Relaxed point defects in SrWN3 (P21/c)

Each is one defect in a periodic cell, named by the atoms that it adds and removes. Nearby atoms may have rearranged, and its site needn't be the most stable one. Unless it was free, the lattice is the bulk crystal's, which may come from another functional.

Sr in place of one N atom (N47Sr17W16, charge +5), loosely relaxed in r2SCAN:
80
Lattice="-6.0648 5.6285 7.0266 6.0648 5.6285 -7.0266 -8.285 5.6285 -7.7559" pbc="T T T"
N -2.551 9.789 -11.585
N -5.113 9.067 -10.935
W -3.692 9.89 -10.089
N -3.799 11.753 -9.776
Sr -0.362 9.909 -9.75
Sr -6.051 7.705 -8.92
N -2.764 8.861 -8.807
Sr -6.067 12.496 -8.731
W -2.806 6.934 -8.508
Sr 1.368 7.109 -8.214
N -5.822 10.002 -8.093
N -1.213 6.1 -7.945
N -7.924 16.317 -7.339
N -3.887 6.674 -7.11
N -8.264 10.894 -7.148
N -3.723 12.652 -7.009
N -1.016 5.298 -6.879
N -1.019 10.851 -6.895
N 3.943 6.859 -6.598
W -6.762 9.872 -6.556
N -6.636 13.731 -6.512
N -6.824 7.927 -6.368
Sr -3.446 9.804 -6.416
W 0.527 9.894 -6.34
N 0.389 8.028 -5.856
W -7.267 15.4 -5.902
N -5.689 5.02 -5.392
N -5.609 10.792 -5.332
Sr -9.052 12.507 -5.212
N 1.58 5.221 -5.083
Sr -9.024 7.046 -5.108
W -5.732 7.019 -5.069
W -5.682 12.706 -5.07
Sr -1.84 6.942 -4.715
N -8.533 9.769 -4.718
W 1.429 7.079 -4.573
N -4.23 8.023 -4.487
N -4.159 13.576 -4.351
N -1.675 4.17 -4.16
N -1.687 9.785 -4.246
N 2.882 8.102 -3.919
N -6.779 12.865 -3.696
N -6.708 7.081 -3.602
N -11.161 8.88 -3.569
N -4.123 8.766 -3.359
N -4.121 3.106 -3.239
W -9.542 9.812 -3.246
N 0.364 7.02 -3.148
Sr -6.361 9.998 -2.964
Sr 0.548 9.863 -2.918
Sr 0.552 4.388 -2.784
N -9.955 11.654 -2.825
W -2.635 4.156 -2.654
W -2.632 9.793 -2.734
N -2.763 6.062 -2.344
N -2.522 11.704 -2.297
N -8.602 8.988 -1.806
N -1.43 3.203 -1.474
N -1.486 8.889 -1.526
W -8.783 7.069 -1.442
Sr -4.891 7.166 -1.289
W -1.311 1.315 -1.149
W -1.647 6.992 -1.101
Sr -11.527 10.45 -1.094
N -7.285 6.048 -0.922
N -4.499 4.216 -0.765
N -4.562 9.925 -0.804
N -0.156 5.946 -0.548
N -2.628 7.025 0.382
W -5.566 9.917 0.674
Sr -2.351 9.788 0.816
Sr -2.287 4.065 0.854
Sr -9.273 9.608 0.897
N -5.738 8.036 1.122
N -4.484 5.226 1.953
Sr -7.841 6.846 2.319
W -4.598 7.118 2.346
N -3.08 8.159 2.882
N -5.568 7.114 3.861
N -5.714 5.822 6.334

Sr in place of one N atom (N47Sr17W16, charge -1), loosely relaxed in r2SCAN:
80
Lattice="-6.0648 5.6285 7.0266 6.0648 5.6285 -7.0266 -8.285 5.6285 -7.7559" pbc="T T T"
N -2.353 11.026 -13.973
N -2.104 10.024 -11.576
N -4.707 8.625 -10.981
W -3.141 9.351 -10.28
Sr -5.016 11.623 -10.101
Sr -6.045 6.987 -8.69
N -2.128 8.822 -8.713
W -2.736 6.999 -8.47
N -6.03 10.022 -8.388
Sr -6.705 13.174 -8.388
Sr 0.991 7.17 -8.348
N -1.306 5.967 -7.828
N -4.223 12.666 -7.407
N -8.391 10.855 -7.155
N -3.864 7.125 -7.074
W -6.78 9.886 -6.768
N -1.133 5.262 -6.692
N 3.139 7.024 -6.671
Sr -3.424 9.834 -6.715
N -1.069 10.927 -6.72
N -6.731 8.003 -6.393
W -6.858 15.641 -6.348
W 0.442 9.865 -6.25
N -6.974 13.706 -6.076
N 0.304 7.959 -5.931
N -5.621 10.793 -5.574
N -5.441 5.24 -5.359
W -5.469 7.159 -5.181
W -5.677 12.681 -5.108
N 1.62 5.048 -4.959
Sr -8.678 7.084 -5.048
Sr -8.948 12.343 -5.001
W 1.557 6.996 -4.823
Sr -1.727 6.952 -4.721
N -3.967 8.226 -4.614
N -8.647 9.76 -4.597
N -4.113 13.671 -4.6
N -1.496 4.202 -4.177
N 3.131 7.934 -4.14
N -1.34 9.885 -4.141
N -11.153 8.596 -3.652
N -6.341 7.259 -3.621
N -4.015 3.152 -3.454
N -6.479 12.53 -3.533
N -3.883 8.889 -3.437
N 0.751 7.046 -3.208
W -9.636 9.687 -3.1
Sr -6.34 9.958 -3.089
Sr -6.175 4.613 -2.92
W -2.597 4.187 -2.774
Sr 0.603 4.109 -2.69
W -2.421 9.834 -2.735
Sr 0.856 9.939 -2.707
N -9.905 11.528 -2.69
N -2.901 6.085 -2.479
N -2.771 11.706 -2.397
N -8.432 9.015 -1.765
N -1.53 3.243 -1.461
N -1.364 8.822 -1.424
W -8.79 7.181 -1.339
Sr -5.049 7.28 -1.259
W -1.864 6.97 -1.107
W -1.793 1.37 -1.031
N -12.246 9.996 -1.012
N -7.366 6.056 -0.786
N -4.689 4.261 -0.738
N -4.775 9.902 -0.732
N -0.424 5.949 -0.499
N -0.31 0.429 -0.355
N -2.966 7.034 0.282
Sr -9.547 9.795 0.505
W -5.658 9.856 0.814
Sr -2.375 4.038 0.91
Sr -2.364 9.726 0.877
N -5.752 7.962 1.157
N -4.398 5.074 2.04
Sr -7.794 6.923 2.323
W -4.513 6.987 2.275
N -2.945 7.962 2.757
N -5.346 7.055 3.866

Sr in place of one N atom (N47Sr17W16, charge +2, atomic moments summing to 0.8 μB), loosely relaxed in r2SCAN:
80
Lattice="-6.0648 5.6285 7.0266 6.0648 5.6285 -7.0266 -8.285 5.6285 -7.7559" pbc="T T T"
N -2.848 9.992 -11.641
N -5.264 8.87 -10.682
W -3.795 9.945 -10.133
Sr -0.463 9.925 -10.113
N -3.934 11.842 -9.701
N -2.667 8.921 -8.972
Sr -5.957 7.287 -8.689
Sr -6.131 12.558 -8.685
W -2.688 7.045 -8.493
Sr 1.272 7.163 -8.365
N -5.961 9.948 -8.121
N -1.097 6.122 -7.981
N -7.777 16.326 -7.682
N -3.664 7.027 -7.015
N -0.86 5.413 -6.875
N -1.109 10.677 -6.879
N -3.767 12.443 -6.861
W -6.36 15.416 -6.933
N 4.053 6.854 -6.762
N -8.448 10.866 -6.844
W -6.811 9.853 -6.563
Sr -3.487 9.643 -6.446
N -6.692 13.608 -6.375
N -6.912 7.962 -6.267
W 0.446 9.817 -6.283
N 0.252 7.965 -5.845
N -5.472 5.119 -5.571
N -5.627 10.701 -5.341
N 1.731 5.248 -5.06
W -5.734 6.995 -5.07
W -5.579 12.642 -5.107
Sr -8.734 13.106 -5.073
Sr -9.114 7.115 -4.977
Sr -1.834 6.995 -4.634
W 1.454 7.129 -4.608
N -4.279 8.022 -4.418
N -4.099 13.635 -4.444
N 2.791 8.336 -4.32
N -1.605 4.385 -4.215
N -8.936 9.469 -4.075
N -1.777 9.674 -4.143
N -6.601 12.794 -3.651
N -6.7 6.902 -3.597
N -4.116 3.209 -3.364
N -4.22 8.735 -3.266
N 0.503 7.032 -3.053
Sr -6.451 9.982 -2.958
W -2.622 4.237 -2.776
N -9.855 11.77 -2.774
Sr 0.625 4.409 -2.676
Sr 0.538 9.646 -2.715
W -2.721 9.755 -2.63
W -9.56 9.847 -2.434
N -2.69 11.699 -2.423
N -2.813 6.074 -2.243
N -1.456 3.215 -1.662
W -1.343 1.293 -1.393
N -8.336 8.808 -1.393
N -1.567 8.848 -1.388
N -11.281 9.567 -1.356
W -8.842 6.936 -1.305
Sr -5.048 7.122 -1.264
N -7.359 5.841 -0.929
W -1.788 6.977 -0.896
N -4.463 9.932 -0.803
N -4.565 4.176 -0.696
N -0.331 5.985 -0.24
Sr -2.303 3.709 0.471
N -2.862 7.004 0.525
W -5.463 9.99 0.674
Sr -9.195 9.702 0.831
Sr -2.194 9.934 0.899
N -5.895 8.128 1.04
N -4.828 5.328 2.091
Sr -7.936 6.684 2.212
W -4.823 7.254 2.362
Sr -2.466 5.262 2.784
N -3.176 8.047 3.022
N -5.828 7.326 3.825
N -5.84 5.85 6.062

Sr in place of one N atom (N47Sr17W16, charge +4, atomic moments summing to 0.8 μB), loosely relaxed in r2SCAN:
80
Lattice="-6.0648 5.6285 7.0266 6.0648 5.6285 -7.0266 -8.285 5.6285 -7.7559" pbc="T T T"
N -2.568 9.788 -11.604
N -5.213 9.057 -10.852
W -3.684 9.895 -10.099
Sr -0.396 9.945 -9.81
N -3.785 11.774 -9.787
Sr -6.051 7.71 -8.905
N -2.766 8.846 -8.809
Sr -6.051 12.498 -8.734
W -2.794 6.936 -8.511
Sr 1.348 7.122 -8.233
N -5.826 10.014 -8.072
N -1.196 6.097 -7.957
N -7.935 16.315 -7.372
N -3.859 6.677 -7.099
N -8.269 10.9 -7.125
N -3.716 12.629 -7
N -1.005 5.294 -6.886
N -1.009 10.858 -6.889
N 3.94 6.863 -6.602
W -6.76 9.871 -6.538
N -6.606 13.696 -6.514
N -6.817 7.93 -6.356
Sr -3.442 9.785 -6.424
W 0.539 9.9 -6.345
N 0.394 8.033 -5.862
W -7.3 15.358 -5.949
N -5.698 5.031 -5.437
N -5.593 10.769 -5.308
Sr -9.07 12.527 -5.192
N 1.583 5.23 -5.084
Sr -9.006 7.028 -5.109
W -5.725 6.997 -5.063
W -5.677 12.686 -5.062
Sr -1.834 6.937 -4.718
N -8.527 9.761 -4.702
W 1.432 7.084 -4.576
N -4.21 8.003 -4.485
N -4.163 13.58 -4.35
N -1.686 4.171 -4.165
N -1.69 9.782 -4.239
N 2.888 8.1 -3.924
N -6.785 12.85 -3.696
N -6.698 7.068 -3.59
N -11.165 8.886 -3.58
N -4.119 8.752 -3.354
N -4.133 3.116 -3.239
W -9.548 9.809 -3.24
N 0.367 7.027 -3.149
Sr -6.364 9.98 -2.957
Sr 0.554 9.878 -2.915
Sr 0.558 4.385 -2.781
N -9.958 11.652 -2.818
W -2.64 4.161 -2.655
W -2.637 9.792 -2.727
N -2.747 6.067 -2.343
N -2.542 11.71 -2.309
N -8.62 8.992 -1.788
N -1.437 3.209 -1.475
N -1.481 8.896 -1.519
W -8.783 7.063 -1.441
Sr -4.883 7.156 -1.289
W -1.325 1.319 -1.159
W -1.634 6.997 -1.095
Sr -11.524 10.491 -1.062
N -7.277 6.045 -0.925
N -4.493 4.226 -0.774
N -4.548 9.92 -0.813
N -0.148 5.952 -0.529
N -2.623 7.027 0.383
W -5.554 9.919 0.666
Sr -2.348 9.784 0.838
Sr -2.279 4.064 0.857
Sr -9.283 9.602 0.895
N -5.744 8.042 1.108
N -4.469 5.227 1.95
Sr -7.837 6.841 2.309
W -4.59 7.13 2.343
N -3.094 8.185 2.889
N -5.577 7.12 3.847
N -5.732 5.834 6.312

W in place of one Sr atom (N48Sr15W17, charge +2), loosely relaxed in r2SCAN:
80
Lattice="-6.0648 5.6285 7.0266 6.0648 5.6285 -7.0266 -8.285 5.6285 -7.7559" pbc="T T T"
N -2.482 11.135 -13.847
N -2.287 10.117 -11.673
N -4.89 8.927 -11.024
W -3.509 9.886 -10.276
N -3.74 11.762 -10.041
Sr -0.214 9.881 -9.918
N -2.562 8.889 -8.982
Sr -6.202 7.073 -8.606
W -2.883 7.015 -8.479
Sr -6.03 12.81 -8.547
Sr 1.044 7.097 -8.236
N -5.994 9.733 -8.026
N -1.414 6.035 -7.819
N -3.732 12.622 -7.254
N -3.972 7.153 -7.078
N -8.284 10.979 -7.109
N 3.147 7.05 -6.768
N -1.139 10.883 -6.808
N -1.237 5.291 -6.699
Sr -3.576 9.828 -6.624
W -6.904 9.835 -6.492
W -6.887 15.601 -6.394
W 0.408 9.855 -6.212
N -6.834 13.691 -6.152
N -7.28 7.872 -6.15
N 0.494 7.961 -5.787
N -5.46 5.152 -5.359
N -5.605 10.802 -5.404
W -5.892 6.991 -5.062
Sr -8.97 12.583 -5.095
N 1.529 5.143 -5.026
W -5.668 12.688 -4.994
W -8.515 6.56 -4.932
Sr -1.775 6.953 -4.789
W 1.789 7.008 -4.74
N -8.372 10.034 -4.567
N -4.095 13.669 -4.538
N -4.517 7.99 -4.263
N -1.444 9.787 -4.337
N -1.319 4.192 -4.227
N 3.625 7.79 -4.248
N -10.762 8.666 -3.937
N -7.137 6.855 -3.587
N -3.875 3.155 -3.424
N -6.527 12.721 -3.442
N -4.024 8.79 -3.338
W -9.496 9.828 -3.208
N 1.086 7.151 -3.107
Sr -6.298 10.036 -2.96
W -2.475 9.774 -2.877
W -2.414 4.178 -2.821
Sr 0.862 9.839 -2.678
N -10.001 11.66 -2.737
Sr 0.873 4.37 -2.607
N -2.674 6.076 -2.454
N -2.702 11.624 -2.434
N -8.437 8.951 -1.851
W -8.699 7.037 -1.627
N -1.403 8.873 -1.567
N -1.4 3.268 -1.463
Sr -4.907 7.131 -1.224
W -1.761 1.401 -1.09
W -1.646 7.002 -1.122
N -12.293 10.007 -1.033
N -7.291 5.951 -0.94
N -4.764 4.262 -0.722
N -4.898 9.922 -0.692
N -0.129 6.041 -0.511
N -0.359 0.484 -0.268
N -2.717 7.026 0.29
Sr -9.586 9.681 0.427
Sr -2.488 9.794 0.728
Sr -2.305 4.053 0.907
W -5.774 9.854 0.853
N -5.738 7.926 1.157
N -4.457 5.126 2.005
Sr -7.83 6.895 2.276
W -4.543 7.04 2.359
N -3.018 8.119 2.769
N -5.416 7.056 3.906

W in place of one Sr atom (N48Sr15W17, charge +4), loosely relaxed in r2SCAN:
80
Lattice="-6.0648 5.6285 7.0266 6.0648 5.6285 -7.0266 -8.285 5.6285 -7.7559" pbc="T T T"
N -2.484 11.185 -13.737
N -4.633 13.247 -11.899
W -2.945 11.828 -11.641
N -2.778 9.963 -11.507
N -5.058 8.664 -10.769
Sr -0.462 9.875 -10.043
W -4.003 9.767 -9.759
N -3.828 11.763 -9.84
Sr -6.286 6.973 -8.772
N -2.676 8.786 -8.833
Sr -6.032 12.927 -8.684
Sr 1.042 7.06 -8.36
N -5.324 9.957 -8.278
W -3.036 6.956 -8.246
N -1.532 6.05 -7.672
N -7.865 10.909 -7.494
N -3.638 12.721 -7.105
N -0.822 10.87 -7.026
N -4.126 7.092 -6.798
W -6.447 9.984 -6.805
N -1.193 5.243 -6.669
N 3.095 7.051 -6.674
W -6.972 15.542 -6.566
N -6.736 8.129 -6.47
W 0.697 9.863 -6.462
Sr -3.159 9.91 -6.443
N -6.862 13.67 -6.193
N 0.529 8.001 -5.928
N -5.681 5.135 -5.469
N -5.378 10.818 -5.477
W -5.703 7.075 -5.334
N 1.491 5.12 -5.063
W -5.617 12.707 -5.065
W 1.781 6.985 -4.863
Sr -8.914 12.813 -4.765
Sr -1.581 6.905 -4.66
N -8.524 10.185 -4.565
N -4.138 13.743 -4.485
N -1.574 9.819 -4.294
N -1.571 4.159 -4.087
N -7.42 6.838 -4.094
N -4.66 7.947 -4.11
N -10.793 8.575 -3.873
N -6.515 12.646 -3.54
N -4.078 3.186 -3.325
N -4.071 8.758 -3.302
N 1.016 7.176 -3.246
W -9.557 9.811 -3.174
Sr -6.355 9.992 -3.136
Sr 0.783 9.79 -2.886
W -2.553 9.808 -2.809
Sr 0.687 4.381 -2.675
W -2.613 4.209 -2.631
N -10.054 11.599 -2.538
N -2.67 6.158 -2.373
N -2.706 11.664 -2.375
N -8.395 8.955 -1.899
W -8.71 7.08 -1.544
N -1.429 8.922 -1.536
N -1.439 3.275 -1.393
Sr -4.876 7.143 -1.274
N -12.397 9.959 -1.191
N -7.237 5.982 -1.072
W -1.799 1.43 -0.993
W -1.669 7.061 -1.047
N -4.352 4.234 -0.887
N -4.837 9.921 -0.8
N -0.111 6.106 -0.602
N -0.388 0.633 -0.102
N -2.744 7.113 0.376
Sr -9.557 9.706 0.573
W -5.72 9.822 0.731
Sr -2.44 9.769 0.789
Sr -1.94 4.038 1.108
N -5.72 7.922 1.094
N -4.286 5.094 1.885
W -4.498 6.988 2.24
Sr -7.787 7.026 2.405
N -3.043 8.108 2.847
N -5.412 6.925 3.77

W in place of one Sr atom (N48Sr15W17, charge -2), loosely relaxed in r2SCAN:
80
Lattice="-6.0648 5.6285 7.0266 6.0648 5.6285 -7.0266 -8.285 5.6285 -7.7559" pbc="T T T"
N -2.615 9.638 -11.75
N -5.142 8.868 -10.797
W -3.596 9.891 -10.316
Sr -0.36 9.878 -10.083
N -3.687 11.859 -10.08
N -2.621 8.985 -8.94
Sr -5.903 7.093 -8.732
Sr -5.933 12.596 -8.638
W -2.585 7.086 -8.508
Sr 1.306 7.143 -8.354
N -5.946 9.619 -8.031
N -1.021 6.115 -7.944
N -8.07 16.33 -7.517
N -3.646 12.323 -7.163
N -8.292 10.911 -7.124
N -3.484 7.032 -6.967
N -0.998 10.765 -6.936
N -0.917 5.327 -6.834
N 3.506 6.908 -6.777
W -6.6 15.497 -6.757
W -6.92 9.726 -6.547
Sr -3.573 9.703 -6.504
W 0.566 9.826 -6.369
N -6.739 13.591 -6.354
N -7.66 7.931 -6.124
N 0.526 7.946 -5.884
N -5.798 5.349 -5.402
N -5.725 10.767 -5.374
Sr -8.981 12.479 -5.081
W -5.682 12.661 -5.062
N 1.684 5.112 -5
W -6.217 7.196 -4.923
Sr -1.717 7.014 -4.758
W 1.646 6.987 -4.646
N -4.102 13.662 -4.554
N -8.843 9.732 -4.373
W -8.873 7.766 -4.318
N -4.614 8.064 -4.297
N -1.754 9.669 -4.287
N -1.511 4.22 -4.219
N 3.231 7.94 -3.962
N -11.351 8.734 -3.546
N -6.626 12.799 -3.544
N -4.02 3.206 -3.441
N -7.155 7.414 -3.277
N -4.262 8.853 -3.293
N 0.629 7.024 -3.183
Sr -6.609 10.107 -2.937
W -2.542 4.209 -2.764
W -2.684 9.804 -2.765
W -9.895 9.692 -2.668
Sr 0.64 9.87 -2.723
N -9.692 11.731 -2.701
Sr 0.724 4.274 -2.647
N -2.741 6.12 -2.457
N -2.65 11.744 -2.519
W -8.655 7.032 -1.565
N -1.425 3.261 -1.501
N -1.519 8.877 -1.513
Sr -4.913 7.187 -1.362
N -8.667 9.018 -1.408
W -1.547 1.347 -1.207
W -1.675 6.996 -1.094
N -11.469 9.924 -1.106
N -7.139 5.944 -1.008
N -4.507 4.206 -0.821
N -4.508 9.945 -0.745
N -0.136 6.021 -0.499
N -2.704 6.975 0.35
W -5.509 9.88 0.72
Sr -9.446 9.977 0.769
Sr -2.167 9.85 0.912
Sr -2.203 3.889 0.972
N -5.704 7.965 1.037
N -4.447 5.119 1.965
Sr -7.85 6.838 2.11
W -4.532 7.055 2.272
N -3.029 8.078 2.873
N -5.491 7.113 3.771
N -6.064 5.921 6.252

W in place of one Sr atom (N48Sr15W17, charge -4), loosely relaxed in r2SCAN:
80
Lattice="-6.0648 5.6285 7.0266 6.0648 5.6285 -7.0266 -8.285 5.6285 -7.7559" pbc="T T T"
N -2.354 9.741 -11.894
N -4.959 8.945 -10.985
W -3.436 9.946 -10.484
Sr -0.259 9.894 -10.071
N -3.683 11.868 -10.096
N -2.55 9.019 -9.057
Sr -5.943 12.66 -8.625
W -2.549 7.142 -8.521
Sr -5.817 6.858 -8.318
Sr 1.29 7.127 -8.344
N -5.998 9.459 -8.011
N -1.02 6.13 -7.905
N -8.089 16.304 -7.607
N -3.649 12.281 -7.15
N -8.315 10.919 -7.067
N -0.969 10.759 -6.984
N -3.415 7.159 -6.946
N -0.95 5.336 -6.799
N 3.503 6.887 -6.808
W -6.777 15.453 -6.653
W -6.952 9.66 -6.528
Sr -3.596 9.732 -6.547
W 0.596 9.832 -6.386
N -6.726 13.492 -6.303
N -7.851 7.948 -6.091
N 0.522 7.959 -5.899
N -5.865 5.485 -5.525
N -5.75 10.733 -5.363
N 1.696 5.078 -4.988
Sr -8.977 12.413 -5.001
W -5.663 12.619 -5.04
W -6.313 7.27 -4.88
Sr -1.686 7.037 -4.793
W 1.627 6.961 -4.642
N -4.054 13.672 -4.611
W -8.934 7.798 -4.257
N -8.975 9.737 -4.28
N -1.729 9.701 -4.331
N -1.411 4.202 -4.231
N -4.644 7.998 -4.223
N 3.166 7.962 -3.938
N -3.962 3.239 -3.509
N -11.428 8.715 -3.51
N -6.568 12.758 -3.471
N -4.238 8.866 -3.32
N 0.594 6.985 -3.188
N -7.213 7.54 -3.206
Sr -6.653 10.129 -2.891
W -2.481 4.21 -2.804
W -2.675 9.821 -2.811
Sr 0.646 9.89 -2.775
Sr 0.828 4.168 -2.63
N -9.75 11.749 -2.581
N -2.675 11.766 -2.559
N -2.714 6.116 -2.512
W -10.006 9.689 -2.497
N -1.525 8.879 -1.561
N -1.396 3.258 -1.507
W -8.67 7.084 -1.536
Sr -4.905 7.217 -1.388
N -8.687 9.052 -1.287
W -1.559 1.348 -1.246
W -1.657 6.985 -1.133
N -7.122 5.949 -1.044
N -11.523 9.815 -1.03
N -4.485 4.196 -0.846
N -4.562 9.972 -0.734
N -0.153 6.024 -0.445
N -2.745 6.986 0.264
W -5.542 9.87 0.752
Sr -9.54 10.06 0.814
Sr -2.217 9.824 0.866
Sr -2.177 3.835 0.986
N -5.702 7.937 0.999
N -4.385 5.113 1.958
Sr -7.829 6.844 2.057
W -4.508 7.046 2.237
N -2.976 8.087 2.78
N -5.486 7.11 3.724
N -6.093 5.896 6.188

W in place of one Sr atom (N48Sr15W17, charge +1, atomic moments summing to 0.8 μB), loosely relaxed in r2SCAN:
80
Lattice="-6.0648 5.6285 7.0266 6.0648 5.6285 -7.0266 -8.285 5.6285 -7.7559" pbc="T T T"
N -2.348 11.068 -13.844
N -2.031 9.996 -11.64
N -4.75 8.982 -11.12
W -3.366 9.903 -10.343
N -3.526 11.843 -10.264
Sr -0.079 9.914 -9.935
N -2.563 8.915 -8.933
Sr -6.235 7.065 -8.638
Sr -6.059 12.864 -8.632
W -2.939 7.056 -8.417
Sr 1.037 7.069 -8.229
N -5.995 9.758 -8.088
N -1.493 6.074 -7.744
N -3.775 12.539 -7.368
N -8.307 10.936 -7.122
N -4.102 7.177 -7.044
N -1.135 10.925 -6.819
N -1.241 5.298 -6.67
N 3.15 7.112 -6.704
W -6.896 9.798 -6.557
Sr -3.551 9.857 -6.588
W -6.755 15.553 -6.413
N -7.149 7.844 -6.191
W 0.384 9.876 -6.238
N -6.745 13.624 -6.216
N 0.279 7.986 -5.85
N -5.253 5.068 -5.414
N -5.65 10.744 -5.407
W -5.575 6.942 -5.285
Sr -8.923 12.572 -5.107
N 1.526 5.156 -5.02
W -5.645 12.63 -5.002
W -8.111 6.483 -4.924
Sr -1.833 6.947 -4.725
W 1.495 7.085 -4.659
N -8.604 9.987 -4.596
N -4.042 13.557 -4.517
N -4.291 8.024 -4.405
N -1.552 9.826 -4.265
N -1.324 4.143 -4.208
N 2.987 8.106 -4.094
N -11.144 8.844 -3.731
N -6.756 6.868 -3.618
N -6.532 12.684 -3.468
N -3.84 3.062 -3.403
N -4.096 8.771 -3.311
W -9.654 9.862 -3.174
N 0.579 7.095 -3.127
Sr -6.401 9.933 -3.013
W -2.41 4.13 -2.794
W -2.563 9.792 -2.795
Sr 0.741 9.928 -2.655
N -9.992 11.726 -2.718
Sr 0.846 4.338 -2.614
N -2.707 6.02 -2.425
N -2.705 11.645 -2.337
N -8.527 8.952 -1.893
W -8.692 7.028 -1.692
N -1.487 8.881 -1.507
N -1.37 3.259 -1.429
Sr -4.91 7.15 -1.242
W -1.653 6.978 -1.121
N -12.245 10.007 -1.078
W -1.748 1.404 -1.006
N -7.265 6.007 -0.949
N -4.735 4.238 -0.711
N -4.9 9.956 -0.722
N -0.121 6.035 -0.505
N -0.325 0.428 -0.261
N -2.705 6.959 0.305
Sr -9.458 9.542 0.472
W -5.747 9.883 0.847
Sr -2.449 9.873 0.793
Sr -2.348 4.052 0.966
N -5.698 7.95 1.153
N -4.525 5.169 2.013
W -4.494 7.075 2.34
Sr -7.743 6.866 2.378
N -2.942 8.134 2.739
N -5.363 7.121 3.897

W in place of one Sr atom (N48Sr15W17, charge -1, atomic moments summing to 0.8 μB), loosely relaxed in r2SCAN:
80
Lattice="-6.0648 5.6285 7.0266 6.0648 5.6285 -7.0266 -8.285 5.6285 -7.7559" pbc="T T T"
N -2.589 9.671 -11.758
N -5.125 8.876 -10.828
W -3.594 9.899 -10.33
N -3.726 11.854 -10.058
Sr -0.355 9.865 -10.032
N -2.637 8.983 -8.95
Sr -5.897 7.112 -8.776
Sr -5.961 12.601 -8.65
W -2.568 7.092 -8.496
Sr 1.328 7.128 -8.356
N -0.994 6.122 -7.957
N -5.949 9.63 -8.044
N -8.043 16.33 -7.522
N -3.665 12.296 -7.154
N -8.302 10.931 -7.139
N -0.883 5.329 -6.851
N -3.436 7.043 -6.935
N -0.998 10.739 -6.926
N 3.539 6.91 -6.766
W -6.599 15.495 -6.727
W -6.929 9.776 -6.563
Sr -3.56 9.707 -6.514
W 0.58 9.82 -6.384
N -6.747 13.583 -6.354
N -7.631 7.99 -6.096
N 0.567 7.948 -5.89
N -5.741 10.76 -5.373
N -5.791 5.318 -5.347
Sr -8.983 12.489 -5.058
W -5.683 12.661 -5.067
N 1.703 5.115 -5.009
W -6.249 7.154 -4.908
Sr -1.671 7.003 -4.762
W 1.673 6.984 -4.652
N -4.104 13.656 -4.559
W -8.909 7.761 -4.327
N -4.714 8.087 -4.308
N -8.831 9.718 -4.334
N -1.793 9.65 -4.3
N -1.511 4.231 -4.207
N 3.247 7.958 -3.945
N -6.623 12.809 -3.551
N -11.371 8.751 -3.536
N -4.012 3.186 -3.438
N -7.199 7.328 -3.267
N -4.328 8.873 -3.304
N 0.642 7.019 -3.201
Sr -6.637 10.106 -2.926
W -2.548 4.202 -2.759
W -2.72 9.797 -2.779
Sr 0.614 9.88 -2.76
Sr 0.732 4.268 -2.669
N -9.684 11.726 -2.665
W -9.913 9.683 -2.623
N -2.615 11.728 -2.507
N -2.745 6.119 -2.447
N -1.413 3.261 -1.503
W -8.673 7.009 -1.55
N -1.554 8.878 -1.543
Sr -4.939 7.174 -1.367
N -8.668 8.991 -1.383
W -1.52 1.35 -1.201
W -1.704 7.002 -1.093
N -11.44 9.929 -1.057
N -7.156 5.927 -0.992
N -4.492 4.208 -0.84
N -4.47 9.938 -0.76
N -0.162 6.046 -0.508
N -2.742 6.984 0.347
W -5.481 9.88 0.699
Sr -9.435 10.001 0.789
Sr -2.151 9.853 0.908
Sr -2.203 3.901 0.963
N -5.71 7.972 1.024
N -4.446 5.12 1.946
Sr -7.851 6.838 2.096
W -4.523 7.059 2.246
N -3.02 8.083 2.847
N -5.475 7.118 3.753
N -6.033 5.925 6.247

W in place of one Sr atom (N48Sr15W17, charge -3, atomic moments summing to 0.9 μB), loosely relaxed in r2SCAN:
80
Lattice="-6.0648 5.6285 7.0266 6.0648 5.6285 -7.0266 -8.285 5.6285 -7.7559" pbc="T T T"
N -2.568 9.653 -11.77
N -5.103 8.87 -10.836
W -3.573 9.904 -10.34
Sr -0.345 9.885 -10.079
N -3.716 11.856 -10.067
N -2.618 9.003 -8.944
Sr -5.896 7.07 -8.806
Sr -5.943 12.608 -8.648
W -2.552 7.114 -8.486
Sr 1.312 7.141 -8.371
N -0.979 6.118 -7.957
N -5.965 9.54 -8.041
N -8.074 16.297 -7.553
N -8.296 10.927 -7.101
N -3.63 12.288 -7.141
N -0.966 10.738 -6.972
N -0.871 5.323 -6.855
N -3.386 7.059 -6.904
N 3.497 6.906 -6.75
W -6.621 15.502 -6.739
W -6.935 9.699 -6.556
Sr -3.579 9.7 -6.495
W 0.602 9.816 -6.403
N -6.714 13.583 -6.346
N -7.791 7.957 -6.111
N 0.526 7.946 -5.917
N -5.829 5.392 -5.41
N -5.75 10.768 -5.39
W -5.671 12.655 -5.064
N 1.712 5.082 -5.001
Sr -8.969 12.458 -5.036
W -6.302 7.229 -4.932
Sr -1.675 7.019 -4.756
W 1.663 6.971 -4.682
N -4.077 13.66 -4.568
W -8.926 7.768 -4.29
N -4.689 8.068 -4.275
N -8.907 9.737 -4.333
N -1.804 9.665 -4.289
N -1.504 4.228 -4.199
N 3.211 7.959 -3.951
N -4.013 3.212 -3.454
N -11.385 8.72 -3.521
N -6.611 12.809 -3.535
N -7.202 7.459 -3.251
N -4.31 8.865 -3.289
N 0.644 7.012 -3.216
Sr -6.639 10.116 -2.939
W -2.72 9.809 -2.751
Sr 0.618 9.861 -2.76
W -2.545 4.212 -2.748
Sr 0.738 4.255 -2.672
W -9.925 9.688 -2.585
N -9.686 11.746 -2.633
N -2.746 6.128 -2.465
N -2.636 11.755 -2.507
N -1.412 3.26 -1.491
W -8.659 7.05 -1.547
N -1.531 8.871 -1.525
Sr -4.928 7.187 -1.389
N -8.662 9.032 -1.339
W -1.55 1.353 -1.185
W -1.696 6.995 -1.088
N -11.464 9.924 -1.086
N -7.131 5.929 -1.035
N -4.452 4.205 -0.85
N -4.449 9.935 -0.761
N -0.153 6.042 -0.472
N -2.747 6.977 0.345
W -5.471 9.868 0.697
Sr -9.455 10.033 0.799
Sr -2.159 9.83 0.913
Sr -2.178 3.883 0.995
N -5.701 7.952 1.013
N -4.426 5.104 1.96
Sr -7.842 6.828 2.09
W -4.508 7.041 2.235
N -2.992 8.062 2.847
N -5.446 7.119 3.753
N -6.069 5.915 6.236
